Relaxed structures from a DFT study of the Ru vacancy on Al/Ru-terminated Os2Al3-type Ru2Al3(112)

They can include metastable forms and reference structures, such as a clean host or a free molecule. Learned potentials proposed many of the starting structures, and made any amorphous part.

A slab (Al56Ru35), relaxed in r2SCAN with the first 40 atoms held:
91
Lattice="8.7033 -7.467 0 8.7033 7.467 0 0 0 24" pbc="T T F"
Al 4.352 -0.114 6.5
Al 8.703 -0.113 6.5
Al 13.055 -0.113 6.5
Al 8.703 7.354 6.5
Ru 2.176 1.09 6.867
Ru 6.527 1.09 6.867
Ru 10.879 1.09 6.867
Ru 15.231 1.09 6.867
Al 8.703 -4.931 7.307
Al 4.352 2.536 7.307
Al 8.703 2.536 7.307
Al 13.055 2.536 7.307
Ru 6.527 -3.485 7.748
Ru 10.879 -3.485 7.748
Ru 6.527 3.982 7.748
Ru 10.879 3.982 7.748
Al 4.352 -2.281 8.114
Al 8.703 -2.281 8.114
Al 13.055 -2.281 8.114
Al 8.703 5.186 8.114
Al 2.176 -0.748 8.581
Al 6.527 -0.748 8.581
Al 10.879 -0.747 8.581
Al 15.231 -0.747 8.581
Ru 8.703 -7.011 8.948
Ru 4.352 0.456 8.948
Ru 8.703 0.456 8.948
Ru 13.055 0.456 8.948
Al 6.527 -5.565 9.389
Al 10.879 -5.565 9.389
Al 6.527 1.902 9.389
Al 10.879 1.902 9.389
Ru 8.703 -4.119 9.829
Ru 4.352 3.348 9.829
Ru 8.703 3.348 9.829
Ru 13.055 3.348 9.829
Al 6.527 -2.915 10.196
Al 10.879 -2.915 10.196
Al 6.527 4.552 10.196
Al 10.879 4.552 10.196
Al 4.352 -1.389 10.638
Al 8.703 6.078 10.638
Al 8.708 -1.38 10.66
Al 13.051 -1.38 10.66
Ru 2.176 -0.184 11.002
Ru 6.531 -0.185 11.01
Ru 10.879 -0.186 11.029
Ru 15.227 -0.185 11.01
Al 8.704 -6.193 11.479
Al 4.351 1.274 11.479
Al 8.708 1.282 11.478
Al 13.05 1.282 11.479
Ru 6.534 -4.73 11.919
Ru 10.879 -4.744 11.92
Ru 6.521 2.737 11.919
Ru 10.879 2.751 11.901
Al 4.356 -3.52 12.259
Al 8.725 -3.532 12.254
Al 13.034 -3.532 12.254
Al 8.699 3.947 12.259
Al 6.537 -2.06 12.735
Al 6.518 5.407 12.735
Al 10.879 5.406 12.735
Al 10.879 -2.03 12.818
Ru 4.351 -0.842 13.046
Ru 8.704 6.625 13.046
Ru 8.72 -0.831 13.11
Ru 13.038 -0.831 13.11
Al 2.176 0.597 13.48
Al 6.487 0.636 13.491
Al 15.272 0.636 13.491
Al 10.879 0.684 13.493
Ru 8.697 -5.363 13.993
Ru 4.358 2.104 13.993
Ru 8.721 2.106 13.972
Ru 13.037 2.106 13.972
Al 10.88 -4.375 14.493
Al 6.489 -4.216 14.506
Al 6.566 3.251 14.506
Al 10.879 3.265 14.514
Al 8.651 -2.745 14.808
Al 13.108 -2.745 14.808
Al 4.325 -2.734 14.86
Al 8.73 4.733 14.86
Ru 6.511 -1.458 15.118
Ru 15.248 -1.457 15.118
Ru 2.176 -1.405 15.114
Al 4.385 0.024 15.38
Al 17.373 0.024 15.379
Al 8.377 0.165 15.388
Al 13.383 0.165 15.388

A slab (Al56Ru35), relaxed in r2SCAN with the first 40 atoms held:
91
Lattice="8.7033 -7.467 0 8.7033 7.467 0 0 0 24" pbc="T T F"
Al 4.352 -0.114 6.5
Al 8.703 -0.113 6.5
Al 13.055 -0.113 6.5
Al 8.703 7.354 6.5
Ru 2.176 1.09 6.867
Ru 6.527 1.09 6.867
Ru 10.879 1.09 6.867
Ru 15.231 1.09 6.867
Al 8.703 -4.931 7.307
Al 4.352 2.536 7.307
Al 8.703 2.536 7.307
Al 13.055 2.536 7.307
Ru 6.527 -3.485 7.748
Ru 10.879 -3.485 7.748
Ru 6.527 3.982 7.748
Ru 10.879 3.982 7.748
Al 4.352 -2.281 8.114
Al 8.703 -2.281 8.114
Al 13.055 -2.281 8.114
Al 8.703 5.186 8.114
Al 2.176 -0.748 8.581
Al 6.527 -0.748 8.581
Al 10.879 -0.747 8.581
Al 15.231 -0.747 8.581
Ru 8.703 -7.011 8.948
Ru 4.352 0.456 8.948
Ru 8.703 0.456 8.948
Ru 13.055 0.456 8.948
Al 6.527 -5.565 9.389
Al 10.879 -5.565 9.389
Al 6.527 1.902 9.389
Al 10.879 1.902 9.389
Ru 8.703 -4.119 9.829
Ru 4.352 3.348 9.829
Ru 8.703 3.348 9.829
Ru 13.055 3.348 9.829
Al 6.527 -2.915 10.196
Al 10.879 -2.915 10.196
Al 6.527 4.552 10.196
Al 10.879 4.552 10.196
Al 4.351 -1.382 10.635
Al 13.056 -1.382 10.635
Al 8.703 6.083 10.631
Al 8.703 -1.399 10.663
Ru 2.172 -0.177 11.018
Ru 6.531 -0.17 11.01
Ru 10.876 -0.17 11.01
Ru 15.234 -0.177 11.018
Al 8.703 -6.203 11.438
Al 4.353 1.278 11.49
Al 8.703 1.293 11.47
Al 13.054 1.278 11.49
Ru 6.55 -4.739 11.938
Ru 10.857 -4.739 11.938
Ru 6.515 2.748 11.928
Ru 10.891 2.748 11.928
Al 8.703 3.953 12.247
Al 4.373 -3.512 12.266
Al 13.033 -3.512 12.266
Al 8.703 -3.594 12.352
Al 6.562 -2.005 12.711
Al 10.845 -2.005 12.711
Al 6.513 5.409 12.738
Al 10.893 5.409 12.738
Ru 4.365 -0.847 13.043
Ru 13.042 -0.847 13.043
Ru 8.703 -0.777 13.071
Ru 8.703 6.632 13.055
Al 2.216 0.613 13.495
Al 15.19 0.613 13.495
Al 6.502 0.667 13.542
Al 10.904 0.667 13.542
Ru 4.301 2.124 13.988
Ru 8.703 2.141 13.963
Ru 13.105 2.124 13.988
Al 6.527 -4.057 14.399
Al 10.88 -4.057 14.399
Al 6.511 3.265 14.517
Al 10.895 3.265 14.517
Al 4.323 -2.73 14.886
Al 13.084 -2.73 14.886
Al 8.703 4.646 14.889
Al 8.703 -2.507 14.975
Ru 2.171 -1.415 15.113
Ru 6.493 -1.418 15.111
Ru 10.913 -1.418 15.111
Ru 15.235 -1.415 15.113
Al 4.33 0.042 15.366
Al 13.075 0.042 15.366
Al 8.704 0.148 15.392
Al 8.703 7.246 15.423

A slab (Al56Ru35), relaxed in r2SCAN with the first 40 atoms held:
91
Lattice="8.7033 -7.467 0 8.7033 7.467 0 0 0 24" pbc="T T F"
Al 4.352 -0.114 6.5
Al 8.703 -0.113 6.5
Al 13.055 -0.113 6.5
Al 8.703 7.354 6.5
Ru 2.176 1.09 6.867
Ru 6.527 1.09 6.867
Ru 10.879 1.09 6.867
Ru 15.231 1.09 6.867
Al 8.703 -4.931 7.307
Al 4.352 2.536 7.307
Al 8.703 2.536 7.307
Al 13.055 2.536 7.307
Ru 6.527 -3.485 7.748
Ru 10.879 -3.485 7.748
Ru 6.527 3.982 7.748
Ru 10.879 3.982 7.748
Al 4.352 -2.281 8.114
Al 8.703 -2.281 8.114
Al 13.055 -2.281 8.114
Al 8.703 5.186 8.114
Al 2.176 -0.748 8.581
Al 6.527 -0.748 8.581
Al 10.879 -0.747 8.581
Al 15.231 -0.747 8.581
Ru 8.703 -7.011 8.948
Ru 4.352 0.456 8.948
Ru 8.703 0.456 8.948
Ru 13.055 0.456 8.948
Al 6.527 -5.565 9.389
Al 10.879 -5.565 9.389
Al 6.527 1.902 9.389
Al 10.879 1.902 9.389
Ru 8.703 -4.119 9.829
Ru 4.352 3.348 9.829
Ru 8.703 3.348 9.829
Ru 13.055 3.348 9.829
Al 6.527 -2.915 10.196
Al 10.879 -2.915 10.196
Al 6.527 4.552 10.196
Al 10.879 4.552 10.196
Al 4.352 -1.414 10.638
Al 13.055 -1.393 10.642
Al 8.713 -1.38 10.65
Al 8.694 6.087 10.65
Ru 2.169 -0.203 11
Ru 6.535 -0.203 11
Ru 10.89 -0.183 11.023
Ru 15.22 -0.183 11.023
Al 4.352 1.223 11.408
Al 13.055 1.33 11.433
Al 8.701 -6.188 11.481
Al 8.706 1.279 11.481
Ru 10.9 -4.783 11.9
Ru 6.545 -4.709 11.914
Ru 6.507 2.684 11.9
Ru 10.862 2.758 11.914
Al 8.759 -3.514 12.244
Al 8.648 3.953 12.244
Al 13.056 -3.606 12.315
Al 4.352 -3.523 12.285
Al 6.545 -2.086 12.727
Al 10.862 5.382 12.727
Al 10.924 -2.001 12.861
Al 6.484 5.467 12.86
Ru 4.352 -0.904 13.055
Ru 8.737 -0.835 13.094
Ru 13.055 -0.692 13.055
Ru 8.67 6.632 13.095
Al 2.178 0.573 13.467
Al 6.527 0.574 13.467
Al 10.809 0.722 13.466
Al 15.302 0.722 13.466
Ru 4.352 1.869 13.919
Ru 8.737 -5.314 14.003
Ru 13.055 2.072 13.994
Ru 8.67 2.153 14.003
Al 10.992 -4.249 14.391
Al 6.415 3.219 14.39
Al 6.512 -4.215 14.518
Al 10.895 3.252 14.517
Ru 13.055 -2.648 14.651
Al 8.673 -2.75 14.798
Al 8.733 4.717 14.798
Al 4.352 -2.775 14.893
Ru 2.158 -1.473 15.116
Ru 6.546 -1.471 15.116
Al 13.056 0.024 15.337
Al 4.35 -0.115 15.438
Al 0.287 0.144 15.374
Al 8.42 0.144 15.374
Al 4.352 2.894 16.104

A slab (Al56Ru35), relaxed in r2SCAN with the first 40 atoms held:
91
Lattice="8.7033 -7.467 0 8.7033 7.467 0 0 0 24" pbc="T T F"
Al 4.352 -0.114 6.5
Al 8.703 -0.113 6.5
Al 13.055 -0.113 6.5
Al 8.703 7.354 6.5
Ru 2.176 1.09 6.867
Ru 6.527 1.09 6.867
Ru 10.879 1.09 6.867
Ru 15.231 1.09 6.867
Al 8.703 -4.931 7.307
Al 4.352 2.536 7.307
Al 8.703 2.536 7.307
Al 13.055 2.536 7.307
Ru 6.527 -3.485 7.748
Ru 10.879 -3.485 7.748
Ru 6.527 3.982 7.748
Ru 10.879 3.982 7.748
Al 4.352 -2.281 8.114
Al 8.703 -2.281 8.114
Al 13.055 -2.281 8.114
Al 8.703 5.186 8.114
Al 2.176 -0.748 8.581
Al 6.527 -0.748 8.581
Al 10.879 -0.747 8.581
Al 15.231 -0.747 8.581
Ru 8.703 -7.011 8.948
Ru 4.352 0.456 8.948
Ru 8.703 0.456 8.948
Ru 13.055 0.456 8.948
Al 6.527 -5.565 9.389
Al 10.879 -5.565 9.389
Al 6.527 1.902 9.389
Al 10.879 1.902 9.389
Ru 8.703 -4.119 9.829
Ru 4.352 3.348 9.829
Ru 8.703 3.348 9.829
Ru 13.055 3.348 9.829
Al 6.527 -2.915 10.196
Al 10.879 -2.915 10.196
Al 6.527 4.552 10.196
Al 10.879 4.552 10.196
Al 4.353 -1.389 10.637
Al 8.704 -1.381 10.61
Al 13.05 -1.377 10.64
Al 8.701 6.061 10.666
Ru 2.172 -0.183 11.006
Ru 6.53 -0.172 11.014
Ru 10.871 -0.185 11.037
Ru 15.232 -0.169 11.008
Al 8.711 1.272 11.435
Al 8.698 -6.18 11.476
Al 4.352 1.274 11.489
Al 13.053 1.28 11.492
Ru 6.519 -4.72 11.926
Ru 10.889 -4.739 11.934
Ru 6.545 2.73 11.937
Ru 10.868 2.744 11.912
Al 8.716 -3.518 12.229
Al 4.334 -3.524 12.276
Al 13.057 -3.518 12.253
Al 8.704 3.867 12.36
Al 6.494 -2.064 12.734
Al 10.846 5.42 12.73
Al 6.555 5.455 12.709
Al 10.883 -2.052 12.818
Ru 8.687 -0.875 13.036
Ru 4.338 -0.843 13.045
Ru 13.051 -0.855 13.067
Ru 8.696 6.686 13.072
Al 2.194 0.607 13.495
Al 6.489 0.615 13.483
Al 10.851 0.65 13.49
Al 15.197 0.671 13.528
Ru 8.677 -5.317 13.987
Ru 4.421 2.125 14.007
Ru 12.991 2.121 13.997
Al 6.558 3.402 14.407
Al 10.894 -4.413 14.522
Al 6.474 -4.186 14.493
Al 10.799 3.345 14.469
Al 8.663 -2.787 14.793
Al 13.034 -2.742 14.812
Al 4.37 -2.691 14.886
Al 8.672 4.981 15.003
Ru 2.191 -1.41 15.119
Ru 6.606 -1.372 15.096
Ru 15.142 -1.395 15.101
Al 8.926 -0.031 15.334
Al 8.746 -7.322 15.393
Al 4.349 0.032 15.371
Al 12.976 0.04 15.415
Ru 10.923 1.34 15.858

A slab (Al56Ru35), relaxed in r2SCAN with the first 40 atoms held:
91
Lattice="8.7033 -7.467 0 8.7033 7.467 0 0 0 24" pbc="T T F"
Al 4.352 -0.114 6.5
Al 8.703 -0.113 6.5
Al 13.055 -0.113 6.5
Al 8.703 7.354 6.5
Ru 2.176 1.09 6.867
Ru 6.527 1.09 6.867
Ru 10.879 1.09 6.867
Ru 15.231 1.09 6.867
Al 8.703 -4.931 7.307
Al 4.352 2.536 7.307
Al 8.703 2.536 7.307
Al 13.055 2.536 7.307
Ru 6.527 -3.485 7.748
Ru 10.879 -3.485 7.748
Ru 6.527 3.982 7.748
Ru 10.879 3.982 7.748
Al 4.352 -2.281 8.114
Al 8.703 -2.281 8.114
Al 13.055 -2.281 8.114
Al 8.703 5.186 8.114
Al 2.176 -0.748 8.581
Al 6.527 -0.748 8.581
Al 10.879 -0.747 8.581
Al 15.231 -0.747 8.581
Ru 8.703 -7.011 8.948
Ru 4.352 0.456 8.948
Ru 8.703 0.456 8.948
Ru 13.055 0.456 8.948
Al 6.527 -5.565 9.389
Al 10.879 -5.565 9.389
Al 6.527 1.902 9.389
Al 10.879 1.902 9.389
Ru 8.703 -4.119 9.829
Ru 4.352 3.348 9.829
Ru 8.703 3.348 9.829
Ru 13.055 3.348 9.829
Al 6.527 -2.915 10.196
Al 10.879 -2.915 10.196
Al 6.527 4.552 10.196
Al 10.879 4.552 10.196
Al 4.356 -1.39 10.639
Al 8.699 6.07 10.622
Al 8.714 -1.415 10.708
Al 13.046 -1.377 10.652
Ru 2.169 -0.202 10.987
Ru 6.538 -0.174 11.002
Ru 10.872 -0.184 11.036
Ru 15.23 -0.185 11.011
Al 8.691 -6.215 11.412
Al 4.365 1.265 11.463
Al 8.716 1.304 11.472
Al 13.046 1.29 11.485
Ru 10.895 -4.784 11.858
Ru 6.557 -4.738 11.93
Ru 6.502 2.74 11.929
Ru 10.89 2.768 11.928
Al 4.377 -3.497 12.271
Al 13.014 -3.515 12.26
Al 8.692 3.962 12.253
Al 8.738 -3.66 12.443
Al 6.588 -2.001 12.694
Al 6.479 5.403 12.724
Al 10.885 5.407 12.79
Al 10.835 -1.98 12.91
Ru 8.675 6.612 13.047
Ru 4.364 -0.828 13.055
Ru 13.017 -0.814 13.085
Ru 8.707 -0.7 13.123
Al 2.145 0.611 13.34
Al 15.235 0.623 13.466
Al 6.45 0.683 13.495
Al 10.898 0.71 13.506
Ru 4.245 2.111 14.024
Ru 13.095 2.127 13.987
Ru 8.701 2.167 13.988
Ru 10.677 -4.126 14.336
Al 6.505 -4.042 14.372
Al 6.475 3.288 14.507
Al 10.904 3.197 14.56
Al 12.868 -2.717 14.815
Al 4.271 -2.683 14.884
Al 8.756 4.683 14.873
Al 8.891 -2.523 14.982
Ru 6.578 -1.515 15.105
Ru 15.189 -1.49 15.103
Ru 2.185 -1.138 15.168
Al 4.576 -0.005 15.421
Al 13.365 0.157 15.368
Al 8.268 0.276 15.429
Al 8.6 7.271 15.44
Al 2.28 1.396 15.839
